Relaxed structures from a DFT study of interstitial H in amorphous In-Ga-Zn oxide (In:Ga:Zn = 1:3:6)

They can include metastable forms and reference structures, such as a clean host or a free molecule. Learned potentials proposed many of the starting structures, and made any amorphous part.

A periodic cell (Ga21HIn7O84Zn42, charge +1), relaxed in HSE06:
155
Lattice="12.4841 0 0 0 12.4841 0 0 0 12.4841" pbc="T T T"
O 6.931 3.041 0.094
O 11.726 5.588 0.129
Ga 3.584 7.555 0.053
Zn 1.35 4.938 0.169
O 0.438 10.793 0.356
Zn 6.289 4.797 0.577
Zn 11.438 3.581 0.666
Zn 2.233 11.475 0.69
O 9.698 2.722 0.848
O 1.524 0.81 0.889
O 2.453 6.284 1.043
O 8.09 0.263 1.287
O 11.311 0.487 1.283
O 9.048 5.653 1.334
O 4.71 1.388 1.431
In 10.653 6.968 1.409
O 0.071 8.144 1.413
O 6.289 10.156 1.471
Zn 6.628 1.772 1.563
Zn 3.864 3.16 1.591
O 4.564 7.623 1.626
O 0.578 3.934 1.707
Ga 9.691 1.14 1.83
O 5.225 4.58 2.186
Ga 0.468 0.25 2.335
Zn 3.876 5.954 2.438
Zn 1.131 6.774 2.39
O 10.095 8.727 2.381
Ga 5.698 8.747 2.465
Zn 8.871 4.251 2.647
Zn 7.341 11.367 2.622
O 2.328 11.711 2.688
Zn 3.98 0.182 2.849
O 7.568 2.659 2.988
O 7.225 7.982 3.069
Ga 1.22 3.245 3.242
O 11.825 6.496 3.187
In 12.026 9.2 3.151
O 3.051 3.225 3.418
O 12.094 11.312 3.426
O 5.84 12.252 3.376
O 0.437 1.628 3.58
O 10.524 3.748 3.616
Ga 8.775 8.852 3.612
O 9.755 0.857 3.651
Zn 6.245 3.921 3.793
O 2.612 6.587 3.819
O 8.58 10.646 3.886
O 4.848 9.243 4.005
Zn 11.18 2.064 4.33
O 7.827 4.953 4.336
Ga 11.534 5.094 4.264
O 1.408 9.135 4.333
Zn 1.58 11.09 4.31
Zn 3.171 8.414 4.447
Zn 10.309 11.488 4.359
Zn 8.233 1.721 4.527
Zn 7.25 6.708 4.497
O 0.748 4.417 4.682
O 3.901 0.811 4.872
Ga 3.711 2.67 5.07
O 8.845 7.73 5.114
O 11.324 8.891 5.137
Ga 5.527 12.452 5.132
Ga 1.893 5.799 5.336
O 5.44 3.193 5.395
O 7.115 0.64 5.825
O 10.722 5.641 5.89
Ga 10.458 7.512 5.896
In 5.761 9.218 5.862
Zn 8.85 4.753 5.988
Zn 0.554 8.822 6.119
O 1.44 11.637 6.058
O 11.374 1.74 6.189
O 8.692 2.814 6.152
O 6.366 7.18 6.175
O 3.311 5.196 6.317
O 0.734 6.84 6.319
O 5.062 11.141 6.337
O 10.244 11.394 6.343
O 2.444 2.465 6.407
O 3.877 8.248 6.365
Zn 2.662 0.452 6.566
Zn 6.745 2.486 6.692
Zn 12.176 11.934 6.828
Zn 4.668 6.443 6.877
O 7.523 9.705 6.914
Zn 0.524 2.347 6.978
In 8.203 11.704 7.003
Ga 9.963 2.069 7.31
Zn 12.158 5.635 7.389
In 7.896 7.593 7.605
O 12.328 9.941 7.636
Zn 2.7 3.999 7.686
O 10.051 7.947 7.724
Zn 10.361 9.896 7.689
O 8.433 5.485 7.804
O 0.74 4.062 7.94
O 3.937 0.577 8.041
Zn 3.259 8.957 7.956
O 0.453 0.734 8.115
O 9.141 0.705 8.185
Ga 4.99 11.567 8.158
O 6.747 2.748 8.554
O 10.51 3.212 8.627
O 5.369 6.04 8.646
O 6.741 11.878 8.642
Zn 5.751 4.253 8.835
O 1.781 8.199 8.832
O 4.31 10.116 9.018
Ga 9.476 4.66 9.059
O 3.817 3.517 9.208
O 11.155 5.667 9.165
Ga 0.611 9.569 9.243
O 7.233 8.288 9.434
O 9.432 10.526 9.362
Ga 3.778 1.671 9.506
Zn 7.421 10.194 9.525
Zn 6.961 1.145 9.631
Zn 10.768 7.437 9.724
Zn 10.054 12.457 9.687
Ga 0.927 0.164 9.753
In 12.351 3.971 9.82
O 1.612 10.942 9.909
Zn 2.061 7.008 10.277
O 2.219 1.295 10.425
In 5.756 7.187 10.374
O 5.189 1.183 10.54
O 11.894 8.896 10.472
O 11.743 0.038 10.601
O 1.405 5.244 10.64
Zn 3.248 10.085 10.694
O 9.035 4.359 10.828
Zn 3.327 4.528 10.832
O 8.517 1.103 10.987
O 3.879 6.389 11.06
Zn 9.92 9.478 11.053
O 6.994 11.013 11.352
O 12.306 2.929 11.513
O 9.795 7.573 11.465
O 4.923 8.763 11.564
H 11.42 5.827 11.735
O 2.269 8.566 11.652
Ga 8.573 2.856 11.809
O 6.716 6.041 11.763
Zn 8.605 6.089 11.925
Zn 1.509 2.174 12.093
O 9.875 11.089 12.121
Ga 8.307 12.049 12.062
Zn 4.469 0.708 12.169
Zn 0.461 8.97 12.227
O 3.963 11.277 12.228
Ga 5.598 10.279 12.295
Ga 11.575 11.877 12.311
O 2.963 3.501 12.422

A periodic cell (Ga21HIn7O84Zn42, charge -1), relaxed in r2SCAN:
155
Lattice="12.4841 0 0 0 12.4841 0 0 0 12.4841" pbc="T T T"
Ga 3.526 7.623 0.007
O 6.919 2.997 0.097
Zn 1.114 5.183 0.089
Zn 11.375 3.696 0.545
Zn 6.279 4.749 0.595
O 0.315 10.763 0.625
Zn 2.274 11.239 0.683
O 1.599 0.676 0.778
O 9.684 2.727 0.845
O 2.447 6.236 0.985
O 8.096 0.238 1.289
O 11.3 0.482 1.282
In 10.646 6.935 1.343
O 9.019 5.584 1.359
O 0.139 8.075 1.442
O 6.206 10.207 1.439
O 0.672 3.816 1.513
O 4.741 1.357 1.551
Zn 6.63 1.72 1.558
O 4.563 7.563 1.561
Zn 3.915 3.137 1.697
Ga 9.693 1.146 1.842
Ga 0.518 0.166 2.242
O 5.263 4.578 2.227
O 10.149 8.772 2.244
Zn 3.874 5.934 2.399
Zn 1.13 6.716 2.404
Ga 5.658 8.74 2.378
Zn 8.88 4.175 2.635
Zn 7.281 11.373 2.62
O 2.324 11.66 2.713
Zn 3.951 0.171 2.898
O 7.209 7.941 2.871
O 7.583 2.596 2.996
Ga 1.234 3.227 3.142
O 11.799 6.39 3.131
In 12.067 9.244 3.079
Ga 8.756 8.845 3.388
O 0.492 1.587 3.479
O 3.056 3.294 3.459
O 12.103 11.329 3.472
O 5.783 12.158 3.454
O 10.541 3.645 3.577
O 9.757 0.813 3.665
Zn 6.28 3.878 3.821
O 2.591 6.572 3.779
O 8.571 10.619 3.815
O 4.85 9.146 3.977
Ga 11.5 5.021 4.249
Zn 11.252 1.97 4.282
O 7.857 4.925 4.326
Zn 10.298 11.433 4.347
Zn 7.241 6.694 4.352
Zn 3.163 8.383 4.443
O 1.441 9.164 4.377
Zn 1.559 11.127 4.375
Zn 8.252 1.686 4.556
O 0.739 4.365 4.607
O 8.865 7.674 4.807
O 3.906 0.952 4.908
O 11.381 8.839 5.054
Ga 5.492 0.026 5.188
Ga 3.709 2.907 5.207
Ga 1.911 5.704 5.285
O 5.534 3.169 5.445
Ga 10.382 7.502 5.733
In 5.751 9.187 5.842
O 7.13 0.615 5.857
O 10.723 5.619 5.863
Zn 8.841 4.73 5.989
O 3.445 4.949 6.009
O 6.383 7.12 6.081
Zn 0.548 8.736 6.108
O 1.405 11.73 6.112
O 11.408 1.727 6.152
O 8.72 2.785 6.159
O 5.011 11.124 6.326
O 10.269 11.293 6.331
O 0.84 6.768 6.354
O 3.874 8.152 6.377
Zn 2.71 0.512 6.518
O 2.465 2.514 6.558
Zn 6.796 2.462 6.765
Zn 4.689 6.315 6.817
O 7.483 9.657 6.916
Zn 12.123 11.907 6.862
Zn 0.554 2.303 7.002
In 8.223 11.64 7.009
Ga 10.008 2.038 7.304
Zn 12.093 5.696 7.428
O 9.921 7.9 7.475
In 7.843 7.49 7.639
Zn 10.373 9.747 7.683
O 12.358 9.784 7.688
Zn 2.668 4.208 7.791
O 8.43 5.402 7.806
O 0.674 4.066 7.89
O 3.952 0.578 8.031
Zn 3.253 8.876 7.958
O 9.198 0.645 8.157
O 0.213 0.736 8.198
H 2.873 5.898 8.223
Ga 4.981 11.551 8.156
O 6.787 2.711 8.625
O 10.493 3.189 8.638
O 5.565 6.057 8.57
O 6.744 11.851 8.644
Zn 5.782 4.237 8.875
O 4.269 10.11 9
Ga 9.508 4.679 9.088
O 3.878 3.544 9.25
O 11.184 5.663 9.248
O 1.959 8.289 9.187
O 9.466 10.45 9.339
Ga 0.569 9.474 9.355
Ga 3.75 1.691 9.489
O 7.284 8.263 9.484
Zn 7.43 10.166 9.533
Zn 2.322 6.477 9.639
Zn 6.878 1.095 9.712
Zn 10.073 12.399 9.668
Ga 0.856 0.174 9.795
In 12.338 3.834 9.79
O 1.503 10.94 9.98
O 2.117 1.402 10.332
In 5.741 7.187 10.376
O 5.117 1.143 10.564
O 1.454 5.043 10.641
O 11.938 8.732 10.653
Zn 3.213 10.134 10.671
O 11.693 12.442 10.668
O 9.024 4.34 10.845
Zn 11.295 6.784 10.825
O 8.509 1.063 10.983
Zn 3.381 4.423 11.013
O 3.821 6.395 11.038
Zn 9.929 9.33 10.957
O 6.991 11.008 11.315
O 12.226 2.811 11.504
O 4.954 8.779 11.532
O 6.67 5.938 11.717
Ga 8.56 2.814 11.795
O 9.733 7.569 11.755
Zn 8.55 6.026 11.973
O 9.833 10.971 12.104
Ga 8.313 11.998 12.064
Zn 4.208 0.978 12.218
Zn 1.454 2.213 12.173
O 2.416 9.062 12.163
Ga 5.528 10.376 12.239
O 3.973 11.425 12.163
Zn 0.513 8.994 12.309
O 3.279 3.084 12.368
O 11.684 5.654 12.428
Ga 11.498 11.785 12.365

A periodic cell (Ga21HIn7O84Zn42, charge -1), relaxed in HSE06:
155
Lattice="12.4841 0 0 0 12.4841 0 0 0 12.4841" pbc="T T T"
O 6.929 3 0.089
Zn 1.117 5.181 0.089
Zn 11.378 3.705 0.546
Zn 6.274 4.74 0.591
O 0.345 10.794 0.576
Zn 2.276 11.297 0.695
O 1.596 0.712 0.814
O 9.696 2.71 0.83
O 2.45 6.238 0.98
O 8.099 0.242 1.284
O 11.298 0.468 1.289
In 10.669 6.934 1.341
O 9.057 5.581 1.368
O 6.193 10.2 1.44
O 0.668 3.825 1.521
O 0.154 8.102 1.459
O 4.755 1.355 1.551
Zn 6.644 1.734 1.554
O 4.543 7.586 1.566
Zn 3.909 3.124 1.697
Ga 9.695 1.144 1.837
O 5.248 4.575 2.221
O 10.162 8.753 2.239
Ga 0.508 0.172 2.255
Zn 3.875 5.947 2.388
Zn 1.151 6.737 2.405
Ga 5.655 8.738 2.384
Zn 7.273 11.373 2.608
Zn 8.877 4.2 2.668
O 2.322 11.675 2.719
Zn 3.956 0.183 2.913
O 7.205 7.932 2.856
O 7.581 2.61 3
Ga 1.226 3.221 3.14
O 11.815 6.4 3.124
In 12.057 9.221 3.104
Ga 8.752 8.836 3.353
O 0.471 1.593 3.48
O 3.044 3.265 3.46
O 12.097 11.305 3.457
O 5.781 12.141 3.464
O 10.542 3.67 3.587
O 9.757 0.823 3.658
Zn 6.271 3.88 3.823
O 2.605 6.571 3.786
O 8.583 10.607 3.768
O 4.871 9.127 3.995
Ga 11.513 5.039 4.243
Zn 11.24 1.989 4.291
O 7.835 4.939 4.337
Zn 10.287 11.434 4.34
Zn 7.237 6.715 4.369
O 1.442 9.149 4.385
Zn 1.544 11.105 4.364
Zn 3.172 8.379 4.463
Zn 8.253 1.691 4.554
O 0.743 4.373 4.593
O 8.866 7.685 4.781
O 3.92 0.941 4.915
O 11.382 8.819 5.063
Ga 5.498 0.012 5.192
Ga 3.703 2.892 5.204
Ga 1.923 5.694 5.279
O 5.521 3.16 5.439
Ga 10.358 7.502 5.73
O 7.134 0.605 5.852
O 10.722 5.63 5.851
In 5.757 9.19 5.857
Zn 8.842 4.729 5.991
O 3.446 4.947 6.014
O 6.39 7.137 6.102
Zn 0.543 8.702 6.113
O 1.418 11.717 6.101
O 11.394 1.773 6.158
O 8.709 2.787 6.164
O 5.018 11.122 6.336
O 10.257 11.293 6.326
O 0.849 6.745 6.35
O 3.89 8.165 6.395
Zn 2.716 0.503 6.512
O 2.456 2.502 6.543
Zn 6.789 2.453 6.756
Zn 4.681 6.328 6.845
O 7.484 9.677 6.914
Zn 12.146 11.852 6.875
Zn 0.546 2.292 7.012
In 8.222 11.65 7.015
Ga 10.001 2.047 7.31
Zn 12.094 5.674 7.414
O 9.89 7.902 7.462
In 7.833 7.485 7.654
Zn 10.353 9.745 7.676
O 12.338 9.781 7.688
Zn 2.663 4.193 7.783
O 8.442 5.41 7.81
O 0.672 4.056 7.905
O 3.946 0.569 8.037
Zn 3.262 8.904 7.971
O 9.205 0.644 8.15
O 0.216 0.713 8.183
H 2.908 5.896 8.22
Ga 4.986 11.555 8.161
O 6.763 2.703 8.614
O 10.49 3.198 8.64
O 5.573 6.048 8.588
O 6.744 11.853 8.646
Zn 5.753 4.221 8.886
O 4.268 10.129 9.016
Ga 9.509 4.684 9.093
O 1.921 8.266 9.117
O 3.862 3.524 9.249
O 11.182 5.667 9.248
Ga 0.561 9.46 9.348
O 9.463 10.447 9.344
Ga 3.739 1.676 9.493
O 7.261 8.264 9.472
Zn 7.433 10.166 9.537
Zn 2.34 6.488 9.642
Zn 6.87 1.101 9.712
Zn 10.065 12.393 9.67
Ga 0.847 0.163 9.782
In 12.333 3.864 9.794
O 1.49 10.93 9.954
O 2.116 1.369 10.336
In 5.756 7.174 10.389
O 5.108 1.141 10.565
O 1.456 5.055 10.636
O 11.942 8.735 10.656
Zn 3.199 10.16 10.675
O 11.692 12.463 10.664
O 9.017 4.341 10.843
Zn 11.296 6.795 10.826
O 8.5 1.064 10.986
Zn 3.365 4.414 11.002
O 3.838 6.383 11.035
Zn 9.946 9.338 10.973
O 6.994 11.001 11.329
O 12.235 2.841 11.494
O 4.975 8.762 11.537
O 6.68 5.956 11.743
Ga 8.569 2.815 11.795
O 9.738 7.572 11.76
Zn 8.56 6.029 11.995
O 2.419 9.015 12.094
O 9.84 10.992 12.097
Ga 8.312 12.002 12.063
Zn 4.217 0.979 12.223
Zn 1.451 2.209 12.159
Ga 5.529 10.358 12.24
O 3.973 11.413 12.171
Zn 0.531 9.009 12.319
O 3.276 3.083 12.366
O 11.694 5.67 12.429
Ga 11.505 11.802 12.356
Ga 3.536 7.614 12.477

A periodic cell (Ga21HIn7O84Zn42, charge -1), relaxed in r2SCAN:
155
Lattice="12.4841 0 0 0 12.4841 0 0 0 12.4841" pbc="T T T"
O 11.592 5.442 0.071
Ga 3.577 7.643 0.132
O 6.941 3.108 0.16
Zn 1.077 5.159 0.24
O 1.158 0.32 0.463
Zn 11.423 3.498 0.499
O 0.092 10.338 0.53
Zn 2.164 11.031 0.681
Zn 6.635 4.959 0.805
O 9.679 2.694 0.876
O 2.439 6.213 1.113
O 8.069 0.209 1.267
O 11.196 0.349 1.254
O 8.756 5.541 1.337
O 0.757 3.596 1.447
In 10.582 6.776 1.387
O 0.108 7.87 1.449
O 6.247 10.158 1.441
O 4.769 1.356 1.53
Zn 6.653 1.757 1.534
Zn 4.025 3.189 1.616
O 4.628 7.513 1.638
Ga 9.654 1.094 1.842
Ga 0.438 0.199 2.202
O 10.064 8.654 2.164
O 5.327 4.599 2.256
Ga 5.693 8.732 2.428
Zn 3.881 5.888 2.466
Zn 8.901 4.115 2.641
Zn 1.118 6.742 2.594
Zn 7.335 11.325 2.598
O 2.32 11.762 2.564
In 12.006 9.36 2.737
Zn 4.032 0.097 2.833
O 7.582 2.563 3.029
O 7.212 7.934 3.001
Ga 1.272 3.219 3.149
O 11.72 6.29 3.193
O 0.491 1.581 3.447
O 3.102 3.261 3.411
O 12.119 11.348 3.386
O 5.833 12.099 3.445
Ga 8.809 8.784 3.458
O 10.535 3.574 3.606
O 9.758 0.778 3.667
Zn 6.294 3.874 3.84
O 8.631 10.575 3.777
O 2.622 6.535 3.881
O 4.848 9.201 3.987
O 1.476 9.155 4.156
Zn 1.607 11.104 4.215
Zn 11.257 1.902 4.306
Ga 11.493 4.925 4.322
Zn 10.327 11.385 4.327
O 7.879 4.893 4.367
Zn 7.27 6.657 4.433
Zn 3.185 8.383 4.466
Zn 8.278 1.666 4.581
O 0.776 4.342 4.623
O 11.339 8.92 4.816
O 3.925 0.822 4.866
O 8.91 7.636 4.918
Ga 3.73 2.682 5.081
Ga 5.533 12.431 5.18
O 5.458 3.202 5.445
Ga 1.859 5.745 5.388
Ga 10.561 7.484 5.631
In 5.787 9.19 5.834
O 7.128 0.615 5.875
O 10.736 5.582 5.912
Zn 0.535 8.867 5.859
O 1.408 11.798 5.899
Zn 8.851 4.755 6.048
O 11.42 1.733 6.197
O 8.706 2.799 6.178
O 6.427 7.136 6.155
O 0.667 6.866 6.26
O 10.28 11.43 6.29
O 2.473 2.503 6.435
O 3.304 5.202 6.364
O 3.909 8.218 6.382
O 5.027 11.1 6.353
Zn 2.666 0.481 6.572
Zn 6.758 2.47 6.728
O 7.56 9.684 6.827
Zn 12.19 12.011 6.76
Zn 4.727 6.41 6.866
Zn 0.557 2.392 6.994
In 8.248 11.674 7.09
Ga 9.992 2.079 7.33
O 10.14 7.968 7.411
O 12.452 9.942 7.42
Zn 12.11 5.784 7.516
Zn 10.438 9.88 7.513
In 8.019 7.622 7.564
Zn 2.715 4.033 7.771
O 8.476 5.513 7.844
O 0.743 4.131 7.919
O 3.947 0.587 8.025
Zn 3.296 8.811 8.029
O 0.518 0.729 8.106
O 9.195 0.711 8.225
Ga 4.962 11.548 8.168
O 6.757 2.746 8.583
O 10.539 3.278 8.591
O 6.718 11.862 8.648
O 5.307 6.015 8.679
Zn 5.739 4.236 8.893
H 11.024 8.243 8.929
O 1.835 8.088 8.952
O 4.256 10.11 9.04
Ga 9.567 4.763 9.111
Ga 0.602 9.447 9.071
O 9.347 10.503 9.14
O 3.819 3.53 9.275
O 11.24 5.715 9.335
O 7.241 8.257 9.405
Ga 3.784 1.671 9.518
Zn 7.371 10.16 9.535
Zn 6.944 1.134 9.667
O 11.451 8.708 9.697
Zn 10.069 12.324 9.693
Ga 0.939 0.097 9.756
In 12.353 3.856 9.823
O 1.503 10.796 9.931
O 2.233 1.218 10.414
In 5.685 7.198 10.381
O 5.198 1.17 10.542
Zn 1.707 6.928 10.516
O 11.765 12.348 10.555
O 1.442 4.98 10.746
Zn 3.238 10.177 10.742
O 9.026 4.354 10.832
Zn 9.855 9.335 10.873
O 8.487 1.116 11
Zn 3.336 4.482 11.029
Zn 11.621 6.85 10.998
O 3.684 6.489 11.11
O 7.003 10.993 11.319
O 12.249 2.658 11.428
O 4.944 8.799 11.553
O 6.701 6.04 11.731
O 9.873 7.557 11.698
Ga 8.546 2.857 11.82
Zn 8.601 6.108 11.813
O 9.867 11.034 11.879
Ga 8.328 12.018 12.028
Zn 4.286 0.962 12.184
Zn 1.492 2.094 12.166
Zn 0.621 8.569 12.214
O 3.995 11.448 12.184
O 3.28 3.022 12.336
Ga 5.543 10.388 12.263
Ga 11.647 11.746 12.297
O 2.49 9.154 12.384

A periodic cell (Ga21HIn7O84Zn42, charge -1), relaxed in HSE06:
155
Lattice="12.4841 0 0 0 12.4841 0 0 0 12.4841" pbc="T T T"
O 6.964 3.096 0.145
O 11.598 5.455 0.073
Ga 3.588 7.653 0.115
Zn 1.081 5.165 0.221
O 1.265 0.381 0.533
Zn 11.431 3.513 0.498
O 0.137 10.378 0.507
Zn 2.167 11.043 0.694
Zn 6.618 4.932 0.785
O 9.7 2.668 0.852
O 2.446 6.216 1.097
O 11.218 0.327 1.245
O 8.08 0.213 1.255
O 8.801 5.54 1.345
In 10.611 6.784 1.384
O 6.234 10.156 1.434
O 4.784 1.351 1.53
Zn 6.668 1.764 1.53
O 0.756 3.62 1.454
O 0.141 7.914 1.48
Zn 4.019 3.172 1.615
O 4.611 7.536 1.639
Ga 9.676 1.08 1.82
Ga 0.457 0.183 2.199
O 5.317 4.595 2.245
O 10.101 8.643 2.171
Zn 3.888 5.904 2.447
Ga 5.702 8.728 2.425
Zn 1.143 6.731 2.577
Zn 7.328 11.329 2.577
O 2.335 11.721 2.6
Zn 8.898 4.138 2.67
Zn 4.035 0.089 2.827
In 12.021 9.326 2.812
O 7.576 2.582 3.03
O 7.225 7.913 2.951
Ga 1.27 3.21 3.142
O 11.749 6.281 3.164
O 0.482 1.578 3.429
O 3.096 3.239 3.41
Ga 8.802 8.781 3.41
O 12.116 11.327 3.38
O 5.829 12.076 3.447
O 9.764 0.79 3.646
O 10.536 3.598 3.62
O 8.64 10.567 3.728
Zn 6.288 3.883 3.84
O 2.642 6.536 3.883
O 4.892 9.159 4.009
O 1.494 9.156 4.22
Zn 1.588 11.1 4.245
Zn 11.261 1.918 4.292
Ga 11.511 4.944 4.314
Zn 10.31 11.399 4.314
O 7.858 4.917 4.375
Zn 7.268 6.688 4.438
Zn 3.206 8.38 4.481
Zn 8.288 1.677 4.568
O 0.786 4.349 4.605
O 11.359 8.881 4.844
O 3.947 0.822 4.87
O 8.899 7.67 4.889
Ga 3.731 2.678 5.075
Ga 5.547 12.423 5.174
O 5.453 3.197 5.439
Ga 1.883 5.732 5.377
Ga 10.515 7.492 5.646
O 7.138 0.608 5.859
O 10.736 5.603 5.892
Zn 0.539 8.811 5.899
In 5.791 9.197 5.861
O 1.395 11.837 5.915
Zn 8.849 4.758 6.045
O 11.411 1.756 6.178
O 8.701 2.805 6.171
O 6.438 7.153 6.17
O 0.703 6.827 6.278
O 10.258 11.42 6.279
O 2.469 2.495 6.421
O 3.32 5.198 6.364
O 3.929 8.227 6.41
O 5.029 11.108 6.358
Zn 2.706 0.479 6.539
Zn 6.762 2.461 6.72
Zn 12.179 11.991 6.777
Zn 4.733 6.417 6.889
O 7.547 9.701 6.855
Zn 0.556 2.35 7.008
In 8.244 11.686 7.092
Ga 9.997 2.09 7.315
O 10.094 7.977 7.414
O 12.437 9.934 7.426
Zn 12.117 5.746 7.5
Zn 10.42 9.883 7.522
In 7.997 7.618 7.593
Zn 2.705 4.023 7.754
O 8.49 5.521 7.845
O 0.739 4.1 7.924
O 3.935 0.586 8.033
Zn 3.302 8.84 8.043
O 0.401 0.728 8.15
O 9.203 0.718 8.195
Ga 4.96 11.562 8.169
O 6.735 2.738 8.572
O 10.537 3.283 8.58
O 6.712 11.877 8.64
O 5.334 6.017 8.693
Zn 5.714 4.222 8.906
O 1.832 8.113 8.94
H 11.006 8.237 8.918
Ga 9.572 4.761 9.109
Ga 0.581 9.445 9.078
O 4.248 10.141 9.053
O 9.34 10.524 9.154
O 3.805 3.523 9.266
O 11.243 5.705 9.325
O 7.234 8.263 9.415
Ga 3.758 1.669 9.521
Zn 7.364 10.173 9.523
Zn 6.913 1.143 9.676
O 11.426 8.707 9.679
Zn 10.057 12.358 9.68
Ga 0.888 0.103 9.778
In 12.353 3.866 9.818
O 1.466 10.809 9.923
O 2.2 1.222 10.394
In 5.704 7.185 10.396
O 5.168 1.179 10.546
Zn 1.727 6.94 10.5
O 11.725 12.348 10.599
O 1.441 4.989 10.728
Zn 3.205 10.214 10.737
O 9.029 4.339 10.823
Zn 9.835 9.315 10.867
O 8.486 1.098 10.991
Zn 3.326 4.482 11.02
Zn 11.619 6.848 10.994
O 3.697 6.489 11.106
O 6.986 10.996 11.314
O 12.252 2.685 11.418
O 4.969 8.776 11.556
O 6.714 6.032 11.734
O 9.872 7.548 11.702
Ga 8.567 2.842 11.813
Zn 8.619 6.081 11.843
O 9.824 10.983 11.925
Ga 8.31 12.008 12.022
Zn 4.265 0.953 12.193
Zn 1.486 2.109 12.166
Zn 0.634 8.589 12.23
O 4.001 11.44 12.179
O 3.282 3.03 12.331
Ga 5.536 10.371 12.254
Ga 11.571 11.684 12.306
O 2.513 9.161 12.363

A periodic cell (Ga21HIn7O84Zn42, charge -1), relaxed in r2SCAN:
155
Lattice="12.4841 0 0 0 12.4841 0 0 0 12.4841" pbc="T T T"
Ga 3.611 7.494 0.076
Zn 1.162 5.077 0.154
O 6.845 3.309 0.298
O 0.567 10.803 0.425
Zn 11.365 3.66 0.519
O 9.646 2.798 0.828
Zn 6.213 5.04 0.758
H 10.213 9.787 0.811
Zn 2.336 11.472 0.834
O 8.092 0.274 1.147
O 11.224 0.455 1.133
O 2.483 6.148 1.061
O 1.603 0.807 1.171
In 10.724 6.896 1.334
O 9.045 5.637 1.425
O 0.221 8.104 1.405
O 4.804 1.314 1.495
Zn 6.68 1.785 1.511
O 6.137 10.273 1.488
O 0.62 3.766 1.551
Ga 9.633 1.171 1.746
Zn 3.92 3.084 1.668
O 4.498 7.6 1.687
O 10.201 8.796 2.139
Ga 0.223 0.339 2.294
O 5.18 4.585 2.314
Zn 1.18 6.751 2.429
Ga 5.665 8.781 2.41
Zn 3.849 5.927 2.544
Zn 7.411 11.402 2.478
Zn 8.849 4.195 2.66
O 2.859 11.213 2.672
O 7.22 7.945 2.846
Zn 4.257 12.436 2.792
O 7.595 2.601 3.021
In 12.136 9.233 3.06
Ga 1.189 3.207 3.181
O 11.841 6.459 3.16
Ga 8.802 8.82 3.315
O 12.137 11.344 3.339
O 3.017 3.166 3.419
O 6.066 12.3 3.488
O 9.764 0.81 3.582
O 0.323 1.645 3.599
O 10.522 3.707 3.596
O 8.654 10.597 3.689
Zn 6.253 3.855 3.826
O 2.598 6.612 3.862
O 4.923 9.198 4.023
Zn 1.749 11.159 4.169
Ga 11.524 5.055 4.251
O 1.457 9.173 4.323
Zn 10.321 11.419 4.315
Zn 11.081 2.055 4.412
O 7.794 4.913 4.375
Zn 7.276 6.71 4.351
Zn 3.209 8.465 4.436
Zn 8.209 1.582 4.526
O 0.762 4.406 4.619
O 8.968 7.615 4.689
O 3.899 0.7 4.887
Ga 3.682 2.55 5.047
O 11.351 8.949 4.99
Ga 5.554 12.417 5.208
O 5.398 3.125 5.387
Ga 1.856 5.795 5.36
Ga 10.477 7.499 5.652
O 7.146 0.607 5.916
O 10.711 5.602 5.854
In 5.828 9.18 5.871
O 1.331 11.682 5.884
Zn 8.849 4.719 6.001
Zn 0.554 8.871 6.05
O 6.46 7.126 6.121
O 8.717 2.758 6.164
O 11.352 1.682 6.255
O 3.289 5.216 6.342
O 0.658 6.86 6.267
O 10.268 11.344 6.288
O 2.428 2.426 6.411
O 3.926 8.22 6.352
O 5.068 11.081 6.375
Zn 2.58 0.375 6.598
Zn 6.752 2.491 6.654
Zn 4.724 6.422 6.818
O 7.609 9.654 6.847
Zn 12.125 11.953 6.779
Zn 0.518 2.324 6.977
In 8.248 11.651 7.076
Ga 9.935 2.025 7.404
O 10.034 7.886 7.402
Zn 12.075 5.773 7.456
In 7.968 7.557 7.625
Zn 10.4 9.762 7.587
O 12.367 9.859 7.625
Zn 2.66 3.996 7.676
O 8.429 5.443 7.814
O 0.69 4.081 7.882
Zn 3.295 8.854 7.977
O 3.845 0.47 8.055
O 0.554 0.654 8.088
Ga 4.979 11.508 8.2
O 9.24 0.589 8.273
O 6.627 2.76 8.491
O 5.316 6.051 8.641
O 10.463 3.212 8.691
O 6.735 11.848 8.662
Zn 5.615 4.242 8.786
O 1.823 8 8.777
O 4.34 10.017 9.037
Ga 9.498 4.731 9.11
O 3.712 3.466 9.216
O 11.203 5.661 9.246
Ga 0.61 9.336 9.219
O 9.479 10.277 9.29
O 7.246 8.268 9.439
Ga 3.633 1.605 9.499
Zn 6.802 1.182 9.603
Zn 7.453 10.178 9.64
Ga 0.92 12.469 9.74
In 12.361 3.862 9.794
O 1.62 10.752 9.835
Zn 9.931 12.228 9.872
Zn 2.166 6.873 10.253
In 5.739 7.209 10.382
O 5.063 1.13 10.495
O 2.12 1.173 10.489
O 12.026 8.619 10.555
O 11.762 12.207 10.571
O 1.467 5.117 10.66
Zn 3.251 10.056 10.721
Zn 10.026 9.205 10.828
O 8.945 4.533 10.858
Zn 11.376 6.721 10.852
O 8.059 1.496 11.016
Zn 3.346 4.372 10.984
O 3.927 6.263 11.124
O 6.994 11.043 11.353
O 12.29 2.795 11.49
O 2.309 8.442 11.611
O 4.913 8.779 11.614
O 9.832 7.524 11.765
Ga 8.405 12.246 11.766
Ga 8.399 3.072 11.856
Zn 8.536 6.14 12.049
O 6.664 6.27 11.953
O 3.92 11.368 12.139
Zn 4.299 0.952 12.177
Zn 1.451 2.101 12.235
Zn 0.579 9.004 12.244
Ga 5.55 10.398 12.256
Ga 11.552 11.656 12.303
O 3.235 3.039 12.357
O 11.743 5.6 12.448
O 10.227 10.34 12.462
